Relaxed surfaces of Sc6Mn3Ni6Ga2Ru (C2/m)

Miller indices refer to the conventional cell with roughly a = 8.4 Å, b = 5.1 Å, c = 12.4 Å, beta = 91.4°. A slab's termination, or an adsorbate's site, needn't be the most stable one. Unless it was free, the lattice is the bulk crystal's, which may come from another functional.

A (001) slab (2 Ga, 3 Mn, 6 Ni, 1 Ru and 6 Sc atoms, net moment 2.2 μB), relaxed in r2SCAN with the first 6 atoms held:
18
Lattice="4.916 0 0 2.3057 4.3418 0 0 0 25.9427" pbc="T T F"
Sc 6.99 4.203 11.762
Ni 4.576 2.751 12.162
Sc 2.16 1.298 12.775
Ni 4.537 1.246 14.235
Ni 3.229 3.423 14.235
Ga 5.661 3.403 14.246
Sc 4.535 2.726 7.487
Ni 2.111 1.269 8.097
Sc 6.971 4.191 8.586
Mn 3.361 2.021 10.103
Mn 5.822 2.033 10.108
Mn 4.526 4.188 10.108
Sc 2.029 1.22 15.868
Ru 6.878 4.135 16.341
Sc 4.42 2.657 17.036
Ni 3.157 0.468 18.273
Ni 1.894 2.569 18.273
Ga 0.754 0.454 18.523

A (001) slab (4 Ga, 6 Mn, 12 Ni, 2 Ru and 12 Sc atoms, net moment 5.5 μB), relaxed in r2SCAN with the first 14 atoms held:
36
Lattice="4.916 0 0 0.3046 8.6836 0 0 0 27.403" pbc="T T F"
Sc 4.685 0.139 11.762
Sc 2.379 4.481 11.762
Ni 2.271 1.59 12.162
Ni 4.881 5.932 12.162
Sc 4.77 3.043 12.775
Sc 2.464 7.385 12.775
Ni 0.923 0.919 14.235
Ga 3.355 0.939 14.246
Ni 2.231 3.096 14.235
Ga 1.049 5.28 14.246
Ni 3.533 5.261 14.235
Ni 4.842 7.437 14.235
Sc 4.651 3.115 15.87
Sc 2.345 7.457 15.87
Sc 4.811 5.985 7.52
Ni 2.404 7.167 8.112
Ni 4.741 3.287 8.176
Sc 4.61 0.342 8.445
Sc 2.34 4.313 8.476
Mn 2.2 0.141 10.077
Mn 1.056 2.307 10.133
Mn 4.811 4.515 10.148
Mn 1.188 6.664 10.089
Mn 3.662 6.667 10.089
Mn 3.525 2.306 10.162
Ru 4.534 0.227 16.37
Ru 2.293 4.548 16.354
Sc 2.097 1.679 16.791
Sc 4.758 6.023 17.062
Ni 1.016 3.71 18.347
Ni 2.262 6.117 18.274
Ni 3.398 8.333 18.346
Ni 4.533 1.707 18.47
Ga 3.486 3.861 18.527
Ga 1.031 8.189 18.565
Sc 2.051 1.709 19.741

A (100) slab (6 Ga, 9 Mn, 18 Ni, 3 Ru and 18 Sc atoms, net moment 8.9 μB), relaxed in r2SCAN with the first 18 atoms held:
54
Lattice="5.0661 0 0 0 12.5064 0 0 0 26.8968" pbc="T T F"
Mn 1.267 12.359 11.662
Mn 3.8 12.359 11.662
Ga 0 3.971 12.336
Ni 2.533 10.294 12.301
Sc 2.533 2.497 12.43
Sc 2.533 5.595 12.363
Ni 1.263 8.202 13.062
Ni 3.803 8.202 13.062
Sc 0 10.661 13.707
Sc 0 1.451 13.829
Ru 0 6.056 13.768
Mn 2.533 12.309 13.768
Ni 1.263 3.91 14.474
Ni 3.803 3.91 14.474
Sc 2.533 9.615 15.106
Ni 2.533 1.818 15.235
Sc 2.533 6.517 15.173
Ga 0 8.141 15.2
Mn 1.273 12.337 7.377
Mn 3.793 12.337 7.377
Ga 2.533 4.134 8.104
Sc 0 5.827 8.243
Sc 0 2.648 8.307
Ni 0 10.326 8.321
Ni 1.178 8.29 9.045
Ni 3.888 8.29 9.045
Sc 2.533 10.649 9.311
Mn 0 12.432 9.533
Sc 2.533 1.525 9.596
Ru 2.533 6.207 9.565
Ni 1.248 4.03 10.211
Ni 3.818 4.03 10.211
Sc 0 9.732 10.936
Ni 0 1.928 10.978
Sc 0 6.629 11.028
Ga 2.533 8.242 11.046
Mn 1.272 12.27 15.943
Mn 3.794 12.27 15.943
Ga 2.533 3.856 16.491
Sc 0 5.485 16.496
Sc 0 2.382 16.622
Ni 0 10.185 16.595
Ni 1.255 8.074 17.306
Ni 3.811 8.074 17.306
Sc 2.533 10.522 17.895
Ru 2.533 5.925 17.966
Mn 0 12.224 18.153
Sc 2.533 1.443 18.294
Ni 1.196 3.87 18.491
Ni 3.87 3.87 18.491
Ni 0 1.894 19.115
Sc 0 9.385 19.202
Sc 0 6.245 19.303
Ga 2.533 8.002 19.441

A (110) slab (6 Ga, 9 Mn, 18 Ni, 3 Ru and 18 Sc atoms, net moment 9.8 μB), relaxed in r2SCAN with the first 18 atoms held:
54
Lattice="4.916 0 0 -0.2508 12.5039 0 0 0 27.2374" pbc="T T F"
Ni 0.881 8.32 11.791
Ga 3.365 8.309 11.811
Ni 2.178 4.053 12.519
Sc 4.597 5.688 12.52
Ni 4.449 10.385 12.488
Sc 4.716 2.592 12.554
Mn 0.75 12.425 13.244
Mn 3.208 12.425 13.244
Sc 1.95 9.754 13.933
Ni 2.217 1.962 14
Sc 2.07 6.659 13.968
Ni 4.489 8.293 13.968
Ni 0.869 4.027 14.696
Ga 3.301 4.038 14.677
Sc 4.631 1.544 15.446
Ru 4.486 6.147 15.414
Sc 4.341 10.75 15.383
Mn 1.903 12.399 15.414
Ga 1.037 8.346 7.505
Ni 3.545 8.191 7.75
Sc 2.539 2.693 8.211
Sc 2.292 5.779 8.215
Ni 4.709 4.368 8.334
Ni 2.186 10.349 8.402
Mn 0.968 12.499 8.721
Mn 3.4 12.493 8.75
Sc 4.565 9.834 9.478
Ni 4.839 2.039 9.611
Sc 4.664 6.729 9.702
Ni 2.12 8.28 9.665
Ga 1.025 4.079 10.339
Ni 3.467 4.059 10.374
Sc 2.035 10.799 11.024
Mn 4.537 12.455 11.003
Sc 2.318 1.597 11.065
Ru 2.178 6.193 11.082
Ga 0.745 8.264 16.141
Ni 3.188 8.294 16.092
Ni 4.517 3.959 16.837
Ni 1.833 10.35 16.821
Sc 2.086 2.542 16.882
Sc 1.996 5.693 16.851
Mn 3.07 12.356 17.64
Mn 0.633 12.36 17.689
Sc 4.211 9.673 18.178
Ni 1.905 8.305 18.287
Ni 4.518 1.9 18.393
Sc 4.416 6.531 18.48
Ni 3.085 3.977 18.811
Ga 0.655 3.982 19.059
Ru 1.889 6.193 19.335
Sc 2.112 1.592 19.724
Sc 1.744 10.457 19.702
Mn 4.185 12.216 19.891

A (111) slab (6 Ga, 9 Mn, 18 Ni, 3 Ru and 18 Sc atoms, net moment 9.7 μB), relaxed in r2SCAN with the first 22 atoms held:
54
Lattice="4.916 0 0 2.3595 13.2857 0 0 0 27.0703" pbc="T T F"
Ni 3.187 4.741 11.434
Ga 5.671 4.725 11.448
Ni 6.882 11.296 11.443
Sc 4.341 7.333 11.536
Mn 1.903 8.881 12.105
Sc 4.38 10.429 12.673
Ni 1.839 6.466 12.767
Ga 3.05 13.038 12.761
Ni 5.534 13.021 12.776
Sc 4.375 2.46 12.948
Ni 1.878 4.005 13.482
Sc 4.256 5.397 13.926
Ru 1.876 1.504 14.148
Mn 3.055 8.147 14.148
Mn 5.513 8.147 14.148
Sc 6.771 10.897 14.369
Ni 4.232 12.289 14.814
Sc 4.292 0.548 15.348
Ga 3.06 3.256 15.534
Ni 5.493 3.273 15.52
Ni 4.272 9.828 15.529
Sc 1.731 5.865 15.622
Sc 2.11 8.66 7.562
Mn 4.587 10.322 7.835
Sc 7.021 11.975 8.578
Ga 3.285 1.231 8.704
Ni 4.445 7.9 8.741
Ni 0.945 1.143 8.933
Sc 2.171 3.89 8.897
Ni 4.424 5.614 9.482
Sc 1.974 6.838 9.928
Mn 5.685 9.643 9.994
Mn 3.218 9.658 9.984
Ru 4.485 2.984 10.052
Sc 4.487 12.364 10.331
Ni 4.434 0.449 10.74
Sc 1.98 2.036 11.281
Mn 4.18 7.412 16.24
Ni 4.17 4.996 16.846
Sc 1.757 8.961 16.774
Ni 2.937 11.584 16.829
Ga 5.331 11.568 16.84
Sc 1.759 1.015 16.995
Ni 4.24 2.529 17.497
Sc 1.753 3.911 18.101
Ru 4.214 0.012 18.202
Mn 5.349 6.64 18.336
Mn 2.882 6.639 18.365
Sc 4.129 9.438 18.524
Ni 6.614 10.818 18.772
Ni 2.723 1.732 19.277
Ni 1.633 8.544 19.282
Sc 3.97 12.469 19.4
Ga 0.38 1.811 19.526

A (20-1) slab (6 Ga, 9 Mn, 18 Ni, 3 Ru and 18 Sc atoms, net moment 8.6 μB), relaxed in r2SCAN with the first 18 atoms held:
54
Lattice="5.0661 0 0 -2.533 13.1033 0 0 0 26.398" pbc="T T F"
Ga 2.533 9.616 11.47
Sc 0 8.07 11.967
Ni 1.27 5.377 12.143
Ni 3.796 5.377 12.143
Ni 2.533 11.984 12.054
Sc 2.533 2.841 12.323
Mn 0 1.261 12.795
Sc 0 12.783 13.267
Ni -1.263 10.247 13.446
Ni 1.263 10.247 13.446
Ni 0 3.64 13.536
Sc 2.533 7.554 13.623
Ga 0 6.008 14.119
Sc 2.533 4.643 14.682
Mn 1.267 1.891 14.805
Mn 3.8 1.891 14.805
Ru 0 8.443 14.805
Sc 2.533 12.242 14.928
Ga 0 8.34 7.599
Sc 2.533 6.893 8.06
Sc 0 1.727 8.189
Ni 1.182 4.18 8.353
Ni 3.884 4.18 8.353
Ni 0 10.713 8.385
Mn 0 13.079 8.553
Sc 2.533 11.279 8.999
Ni 2.533 2.384 9.433
Ni -1.263 8.912 9.482
Ni 1.263 8.912 9.482
Sc 0 6.22 9.701
Ga 2.533 4.745 10.179
Mn 1.246 0.607 10.649
Mn 3.82 0.607 10.649
Sc 0 3.352 10.658
Ru 2.533 7.159 10.772
Sc 0 10.986 10.915
Ga 0 10.877 15.463
Sc 2.533 9.218 16.001
Ni 2.533 0.149 16.051
Ni -1.237 6.622 16.196
Ni 1.237 6.622 16.196
Sc 0 4.034 16.324
Mn 2.533 2.463 16.872
Sc 0 0.976 17.265
Ni -1.347 11.584 17.368
Ni 1.347 11.584 17.368
Ni 2.533 4.919 17.578
Sc 0 9.154 17.83
Ga 2.533 7.306 18.185
Ru 2.533 9.746 18.47
Sc 0 5.885 18.562
Mn 1.229 3.218 18.83
Mn 3.837 3.218 18.83
Sc 0 13.061 18.767

A (11-1) slab (6 Ga, 9 Mn, 18 Ni, 3 Ru and 18 Sc atoms, net moment 11 μB), relaxed in r2SCAN with the first 24 atoms held:
54
Lattice="4.916 0 0 2.0548 13.1867 0 0 0 27.2392" pbc="T T F"
Sc 2.325 2.947 11.567
Sc 4.597 7.277 11.556
Sc 1.95 11.582 11.552
Mn 4.764 1.38 12.08
Ni 2.178 5.733 12.094
Ni 4.489 10.214 12.066
Sc 4.716 4.365 12.608
Sc 2.07 8.67 12.604
Sc 4.341 12.999 12.593
Mn 1.001 2.07 14.138
Mn 3.459 2.07 14.138
Ga 3.301 6.429 14.136
Ru 4.486 8.663 14.138
Ni 3.187 10.902 14.119
Ga 5.671 10.898 14.14
Ni 6.755 13.081 14.096
Ni 2.217 4.245 14.18
Ni 5.785 6.425 14.158
Sc 4.631 4.327 15.683
Sc 1.986 8.656 15.673
Sc 4.256 12.961 15.668
Mn 2.153 2.76 16.196
Ni 4.483 7.113 16.211
Ni 1.878 11.593 16.182
Sc 4.916 1.624 7.448
Mn 2.469 0.024 7.805
Ni 4.817 4.135 8.1
Ni 1.977 8.716 8.137
Sc 2.443 3.243 8.436
Sc 4.511 7.118 8.496
Sc 1.895 11.418 8.507
Mn 1.13 0.662 9.921
Mn 3.594 0.692 9.96
Ru 2.213 7.296 10.024
Ga 3.436 9.53 9.984
Ni 4.456 11.706 9.976
Ni 4.851 2.852 10.103
Ni 3.518 5.043 10.112
Ga 1.024 5.097 10.054
Ni 5.828 9.485 10.125
Sc 4.609 1.186 16.688
Sc 4.355 10.036 16.662
Sc 2.096 5.752 16.887
Ni 4.51 5.57 18.045
Ni 2.033 1.221 18.146
Ni 3.205 7.922 18.075
Ru 1.876 10.008 18.24
Ni 5.462 12.239 18.165
Mn 3.274 3.451 18.343
Ga 5.626 7.789 18.294
Ga 3.045 12.253 18.301
Mn 0.792 3.371 18.46
Sc 4.083 0.917 19.618
Sc 4.524 10.127 19.591

A (201) slab (6 Ga, 9 Mn, 18 Ni, 3 Ru and 18 Sc atoms, net moment 9.2 μB), relaxed in r2SCAN with the first 24 atoms held:
54
Lattice="5.0661 0 0 2.533 13.2902 0 0 0 27.3347" pbc="T T F"
Ga 5.066 1.55 11.34
Ga 2.533 6.026 11.414
Mn 5.066 10.433 11.377
Sc 5.066 7.454 11.792
Sc 2.533 3.082 11.88
Sc 2.533 11.977 11.957
Ni 1.263 0.815 13.349
Ni 3.803 0.815 13.349
Ni 2.533 7.558 13.311
Ru 5.066 3.074 13.359
Ni 1.263 5.333 13.369
Ni 3.803 5.333 13.369
Mn 3.8 9.719 13.359
Mn 6.333 9.719 13.359
Ni 5.066 11.88 13.407
Sc 2.533 3.066 14.837
Sc 5.066 7.461 14.76
Sc 2.533 11.984 14.926
Ga 2.533 0.122 15.304
Mn 2.533 9.005 15.341
Ga 5.066 4.598 15.377
Sc 5.066 1.653 15.844
Sc 2.533 6.025 15.755
Sc 5.066 10.549 15.921
Ga 5.066 7.324 7.516
Sc 2.533 8.399 7.902
Sc 5.066 4.514 8.105
Ni 5.066 8.913 9.348
Mn 3.771 11.058 9.296
Mn 6.361 11.058 9.296
Ni 1.278 6.644 9.415
Ni 3.788 6.644 9.415
Ni 1.271 2.327 9.514
Ni 3.795 2.327 9.514
Ru 2.533 4.411 9.459
Ni 2.533 13.239 9.593
Sc 2.533 0.174 10.63
Sc 2.533 8.898 10.786
Sc 5.066 4.46 10.988
Ru 2.533 1.752 17.277
Ni 1.293 3.886 17.274
Ni 3.773 3.886 17.274
Ni 5.066 6.12 17.298
Ni 3.801 12.774 17.319
Ni 6.331 12.774 17.319
Mn 3.794 8.282 17.367
Mn 6.338 8.282 17.367
Ni 2.533 10.467 17.392
Sc 5.066 1.626 18.671
Sc 2.533 5.811 18.685
Sc 5.066 10.879 18.826
Ga 2.533 12.063 19.247
Mn 5.066 7.612 19.392
Sc 2.533 9.14 19.766

A (10-1) slab (6 Ga, 9 Mn, 18 Ni, 3 Ru and 18 Sc atoms, net moment 8.1 μB), relaxed in r2SCAN with the first 21 atoms held:
54
Lattice="5.0661 0 0 0 14.9159 0 0 0 25.4879" pbc="T T F"
Sc 2.533 0.903 10.956
Sc 2.533 6.063 10.982
Sc 2.533 10.93 10.975
Mn 1.267 3.446 11.842
Mn 3.8 3.446 11.842
Ni 1.27 13.425 11.813
Ni 3.796 13.425 11.813
Ni 1.263 8.384 11.871
Ni 3.803 8.384 11.871
Sc 0 0.829 12.702
Sc 0 5.99 12.727
Sc 0 10.879 12.709
Ni 2.533 2.103 13.535
Mn 2.533 4.595 13.607
Ga 2.533 9.524 13.604
Ru 2.533 12.053 13.607
Ga 2.533 14.582 13.611
Ni 2.533 7.086 13.68
Sc 0 3.2 14.488
Sc 0 8.361 14.513
Sc 0 13.227 14.506
Sc 0 4.131 7.552
Mn 1.299 1.103 8.304
Mn 3.767 1.103 8.304
Ni 1.382 5.968 8.564
Ni 3.684 5.968 8.564
Ni 1.347 11.064 8.577
Ni 3.719 11.064 8.577
Sc 2.533 8.593 9.08
Sc 2.533 13.423 9.091
Sc 2.533 3.629 9.247
Mn 0 2.34 10.025
Ga 0 7.283 10.035
Ni 0 14.76 10.024
Ga 0 12.369 10.075
Ni 0 4.787 10.204
Ru 0 9.803 10.184
Ni 1.233 10.674 15.334
Ni 3.833 10.674 15.334
Ni 1.271 0.796 15.35
Ni 3.796 0.796 15.35
Mn 1.291 5.793 15.459
Mn 3.775 5.793 15.459
Sc 2.533 3.07 16.116
Sc 2.533 12.87 16.197
Sc 2.533 8.541 16.46
Ni 0 9.29 16.894
Ni 0 4.352 16.972
Ru 0 14.193 16.982
Ga 0 1.942 17.191
Ga 0 11.742 17.152
Mn 0 6.956 17.3
Sc 2.533 0.427 17.746
Sc 2.533 5.462 17.922

A (112) slab (6 Ga, 9 Mn, 18 Ni, 3 Ru and 18 Sc atoms, net moment 8.6 μB), relaxed in r2SCAN with the first 24 atoms held:
54
Lattice="4.916 0 0 0.0538 15.3092 0 0 0 25.5165" pbc="T T F"
Ga 3.355 14.129 10.944
Ni 0.881 3.982 10.996
Ga 3.365 3.962 11.006
Mn 0.902 9.045 10.975
Mn 3.36 9.045 10.975
Ni 0.923 14.109 10.953
Sc 2.07 1.38 11.846
Sc 2.035 6.453 11.786
Sc 2.16 11.636 11.922
Ru 4.486 0.138 12.748
Ni 4.449 5.288 12.741
Mn 4.513 7.793 12.748
Ni 4.537 12.859 12.722
Ni 4.489 2.726 12.774
Ni 4.576 10.297 12.754
Sc 1.95 3.949 13.573
Sc 2.04 14.205 13.649
Sc 2.074 9.133 13.709
Ni 3.187 1.477 14.542
Mn 0.75 6.54 14.521
Mn 3.208 6.54 14.521
Ga 0.745 11.623 14.49
Ni 3.229 11.603 14.499
Ga 0.755 1.457 14.552
Ga 1.124 6.38 7.551
Ni 3.672 6.371 7.781
Sc 4.615 3.878 8.341
Sc 4.631 8.81 8.267
Sc 0.121 14.162 8.454
Mn 2.197 10.384 9.053
Ni 2.173 5.135 9.244
Ni 2.185 7.775 9.197
Ni 2.109 0.105 9.283
Ru 2.132 2.485 9.328
Ni 2.23 12.759 9.349
Sc 4.589 6.395 10.091
Sc 4.574 1.409 10.181
Sc 4.686 11.634 10.162
Sc 4.447 14.145 15.282
Sc 4.346 3.936 15.415
Sc 4.444 9.153 15.434
Ni 1.921 0.142 16.183
Ru 1.981 13.089 16.164
Ni 1.87 2.754 16.281
Ni 1.931 7.836 16.268
Ni 1.955 10.446 16.251
Mn 1.886 5.309 16.387
Sc 4.068 1.282 17.096
Sc 4.429 11.71 17.16
Sc 4.434 6.648 17.347
Ni 0.456 9.224 17.725
Ga 3.004 9.184 17.936
Mn 0.528 3.782 18.077
Mn 3.01 3.982 18.149

A (310) slab (10 Ga, 15 Mn, 30 Ni, 5 Ru and 30 Sc atoms, net moment 15.5 μB), relaxed in r2SCAN with the first 24 atoms held:
90
Lattice="8.6889 0 0 -0.1419 12.5056 0 0 0 27.2283" pbc="T T F"
Mn 2.56 0.226 12.386
Mn 6.905 0.226 12.386
Ni 3.966 4.35 12.384
Ga 8.292 4.361 12.41
Ni 1.012 8.608 12.388
Ga 5.375 8.597 12.362
Mn 0.431 0.251 13.614
Sc 4.786 1.9 13.561
Ni 7.679 2.3 13.559
Sc 1.881 2.913 13.556
Ni 6.176 4.375 13.609
Sc 1.813 6.01 13.615
Ru 4.704 6.504 13.614
Sc 7.596 6.998 13.613
Ni 3.233 8.633 13.619
Sc 7.528 10.095 13.672
Ni 1.73 10.709 13.669
Sc 4.622 11.109 13.668
Mn 2.646 0.277 14.842
Mn 6.991 0.277 14.842
Ni 8.397 4.4 14.84
Ga 1.116 8.647 14.818
Ni 5.442 8.658 14.844
Ga 4.034 4.412 14.866
Ga 5.123 8.428 7.565
Ni 3.72 4.246 7.745
Mn 0.214 0.138 8.461
Sc 4.745 1.931 8.558
Sc 1.633 2.943 8.624
Sc 4.252 10.974 8.587
Sc 1.907 6.033 8.705
Sc 7.24 6.657 8.747
Sc 7.269 9.953 8.834
Ni 7.491 2.27 8.924
Ru 4.586 6.389 8.856
Ni 6.048 4.241 8.975
Ni 3.109 8.623 8.964
Ni 1.551 10.634 9.04
Mn 6.803 0.166 9.824
Mn 2.466 0.279 9.785
Ni 8.317 4.332 9.831
Ga 0.884 8.491 9.815
Ni 5.34 8.581 9.956
Ga 3.851 4.287 10.053
Mn 4.688 0.209 11.051
Sc 0.369 1.864 11.062
Ni 3.236 2.245 11.095
Ni 1.741 4.35 11.147
Ru 0.259 6.441 11.087
Sc 6.143 2.848 11.154
Sc 3.143 6.987 11.219
Ni 7.498 8.584 11.152
Sc 3.117 10.071 11.222
Ni 5.978 10.662 11.164
Sc 0.198 11.054 11.176
Sc 6.037 5.948 11.267
Sc 0.527 1.945 16.045
Sc 6.302 2.929 16
Sc 6.258 6.003 16.015
Sc 3.383 7.081 15.961
Mn 4.867 0.29 16.102
Ni 3.414 2.348 16.059
Ni 1.901 4.41 16.09
Ni 7.684 8.661 16.073
Sc 3.272 10.175 16.094
Ni 6.176 10.756 16.111
Sc 0.346 11.156 16.14
Ru 0.464 6.566 16.168
Ga 5.593 8.709 17.183
Ni 4.02 4.421 17.284
Mn 7.063 0.234 17.399
Mn 2.77 0.36 17.379
Ga 8.493 4.478 17.411
Ni 1.128 8.722 17.393
Ni 7.79 2.35 18.295
Ni 6.267 4.378 18.276
Ni 3.388 8.76 18.255
Sc 2.147 6.334 18.449
Ru 4.825 6.619 18.373
Ni 2.008 10.769 18.412
Sc 2.021 3.001 18.493
Sc 7.508 6.957 18.522
Mn 0.64 0.323 18.6
Sc 4.993 2.048 18.558
Sc 4.808 11.061 18.643
Sc 7.886 10.076 18.655
Ni 5.763 8.74 19.498
Ga 4.237 4.59 19.661
Mn 2.976 0.247 19.916
Mn 7.107 0.355 19.889

A (101) slab (6 Ga, 9 Mn, 18 Ni, 3 Ru and 18 Sc atoms, net moment 9.3 μB), relaxed in r2SCAN with the first 21 atoms held:
54
Lattice="5.0661 0 0 0 15.243 0 0 0 24.9655" pbc="T T F"
Sc 2.533 4.82 10.604
Mn 1.267 11.628 10.906
Mn 3.8 11.628 10.906
Sc 0 3.193 11.208
Ga 0 6.158 11.523
Ni 0 13.702 11.514
Sc 0 9.083 11.672
Ni 1.27 0.623 12.037
Ni 3.796 0.623 12.037
Sc 2.533 7.438 12.26
Ru 2.533 2.802 12.634
Mn 2.533 10.423 12.634
Sc 2.533 13.408 13.008
Ni 1.27 4.98 13.231
Ni 3.796 4.98 13.231
Sc 0 11.763 13.596
Ga 0 14.688 13.744
Ni 0 7.144 13.753
Sc 0 2.41 14.06
Mn 1.267 9.218 14.362
Mn 3.8 9.218 14.362
Mn 1.286 14.159 7.385
Mn 3.78 14.159 7.385
Sc 2.533 5.717 7.901
Ga 2.533 8.568 8.079
Ni 2.533 0.848 8.22
Sc 2.533 11.542 8.285
Ni 1.268 3.116 8.767
Ni 3.798 3.116 8.767
Sc 0 9.585 8.811
Mn 0 12.835 9.127
Ru 0 5.173 9.189
Sc 0 0.755 9.305
Ni 1.261 7.349 9.747
Ni 3.805 7.349 9.747
Sc 2.533 14.209 10.116
Ni 2.533 9.562 10.29
Ga 2.533 1.858 10.359
Sc 2.533 0.833 14.551
Ga 2.533 3.773 14.909
Ni 2.533 11.3 14.974
Sc 2.533 6.64 15.101
Ni 1.262 13.523 15.508
Ni 3.804 13.523 15.508
Ru 0 0.477 16.045
Sc 0 4.902 15.952
Mn 0 7.99 16.203
Ni 1.271 2.519 16.49
Ni 3.795 2.519 16.49
Sc 0 11.293 16.468
Ni 2.533 4.849 16.949
Sc 2.533 9.37 16.932
Ga 2.533 12.313 17.184
Sc 2.533 15.182 17.302

A (11-2) slab (6 Ga, 9 Mn, 18 Ni, 3 Ru and 18 Sc atoms, net moment 11.4 μB), relaxed in r2SCAN with the first 21 atoms held:
54
Lattice="4.916 0 0 -0.5555 15.1372 0 0 0 25.3441" pbc="T T F"
Sc 4.597 7.979 10.722
Mn 1.153 1.224 11.036
Mn 3.611 1.224 11.036
Sc 2.07 9.605 11.351
Ni 1.839 14.256 11.587
Ni 2.178 6.64 11.659
Sc 2.325 3.816 11.909
Ga 0.755 12.167 12.224
Ni 3.187 12.165 12.202
Sc -0.2 5.464 12.526
Mn 4.764 2.447 12.829
Ru 4.486 10.016 12.829
Sc 4.256 14.568 13.133
Ga 3.301 7.865 13.435
Ni 0.869 7.867 13.457
Sc 2.286 1.079 13.749
Ni 1.878 13.392 14
Ni 2.217 5.776 14.071
Sc 1.986 10.427 14.308
Mn 1.001 3.671 14.622
Mn 3.459 3.671 14.622
Mn 3.285 13.711 7.334
Mn 0.823 13.792 7.371
Sc 4.24 6.769 7.924
Ni -0.402 11.84 8.25
Sc -0.017 1.296 8.285
Ni -0.13 3.981 8.287
Ga 3.404 9.659 8.562
Sc 2.43 3.207 8.85
Ni 0.9 9.653 8.874
Ru 2.209 7.597 9.243
Mn 1.915 15.128 9.177
Sc 1.987 12.006 9.45
Ga 1.024 5.478 9.863
Ni 3.491 5.386 9.977
Sc 4.355 13.774 10.122
Ni 4.452 10.923 10.45
Ni -0.061 3.339 10.551
Sc 4.377 12.039 14.937
Ni 4.67 1.557 15.123
Ni 4.532 9.097 15.203
Sc 4.615 6.253 15.441
Ni 0.557 14.617 15.698
Ga 3.026 14.547 15.799
Sc 2.098 7.98 16.229
Ru 1.871 12.402 16.409
Mn 2.151 4.948 16.533
Sc 2.152 1.666 16.822
Ni 3.165 10.31 16.803
Ga 0.667 10.328 17.074
Sc 4.595 3.537 17.311
Ni 4.527 8.018 17.293
Ni 4.709 0.902 17.397
Sc -0.219 13.199 17.72
